Relaxed surfaces of NiFe2 (I4/mmm)

Miller indices refer to the conventional cell with roughly a = 2.5 Å, c = 11.0 Å. A slab's termination, or an adsorbate's site, needn't be the most stable one. Unless it was free, the lattice is the bulk crystal's, which may come from another functional.

A (103) slab (12 Fe and 6 Ni atoms, net moment 38.7 μB), relaxed in r2SCAN:
18
Lattice="2.5012 0 0 -1.2506 6.6482 0 0 0 24.5336" pbc="T T F"
Fe 0 1.907 7.07
Fe 0 6.236 7.079
Ni 1.251 4.063 7.185
Ni 1.251 2.381 9.118
Fe 0 0.237 9.19
Fe 0 4.578 9.187
Ni 1.251 0.971 11.201
Fe 0 3.151 11.197
Fe 1.251 5.462 11.321
Fe 0 1.779 13.213
Fe 1.251 4.09 13.337
Ni 0 6.27 13.333
Fe 0 0.356 15.343
Fe 1.251 2.662 15.347
Ni 0 4.86 15.416
Ni 0 3.178 17.349
Fe 1.251 1.005 17.455
Fe 1.251 5.334 17.464

A (101) slab (10 Fe and 5 Ni atoms, net moment 32.2 μB), relaxed in r2SCAN with the first 5 atoms held:
15
Lattice="2.5012 0 0 -1.2506 5.6291 0 0 0 25.5071" pbc="T T F"
Fe 1.251 0.89 11.121
Ni 1.251 4.518 11.947
Fe 0 2.516 12.774
Fe 1.251 0.335 13.56
Ni 1.251 3.962 14.386
Ni 1.251 5.599 7.145
Fe 0 3.605 7.918
Fe 1.251 1.465 8.614
Ni 1.251 5.088 9.504
Fe 0 3.061 10.336
Fe 0 1.97 15.217
Fe 0 5.426 15.97
Ni 1.251 3.403 16.864
Fe 0 1.451 17.66
Fe 0 4.956 18.287

A (102) slab (20 Fe and 10 Ni atoms, net moment 64.5 μB), relaxed in r2SCAN with the first 12 atoms held:
30
Lattice="2.5012 0 0 0 12.0629 0 0 0 25.1154" pbc="T T F"
Ni 1.251 4.476 10.484
Fe 0 2.348 10.889
Fe 1.251 0.053 11.217
Ni 0 9.988 11.622
Fe 1.251 7.861 12.027
Fe 0 5.566 12.355
Ni 1.251 3.438 12.76
Fe 0 1.311 13.165
Fe 1.251 11.079 13.493
Ni 0 8.951 13.898
Fe 1.251 6.824 14.303
Fe 0 4.529 14.631
Ni 0 12.041 7.151
Fe 1.251 9.936 7.526
Fe 0 7.735 7.776
Ni 1.251 5.619 8.257
Fe 0 3.475 8.575
Fe 1.251 1.189 8.877
Ni 0 11.079 9.356
Fe 1.251 8.9 9.766
Fe 0 6.611 10.1
Ni 1.251 2.428 15.041
Fe 0 0.274 15.418
Fe 1.251 10.031 15.743
Ni 0 7.827 16.219
Fe 1.251 5.722 16.616
Fe 0 3.442 16.935
Ni 1.251 1.328 17.255
Fe 0 11.286 17.699
Fe 1.251 9.099 17.909

A (001) slab (6 Fe and 3 Ni atoms, net moment 19.2 μB), relaxed in r2SCAN with the first 3 atoms held:
9
Lattice="2.5012 0 0 0 2.5012 0 0 0 28.8369" pbc="T T F"
Ni 1.251 1.251 12.558
Fe 0 0 14.327
Fe 1.251 1.251 16.279
Ni 0 0 7.141
Fe 1.251 1.251 8.832
Fe 0 0 10.791
Ni 0 0 18.047
Fe 1.251 1.251 19.822
Fe 0 0 21.727
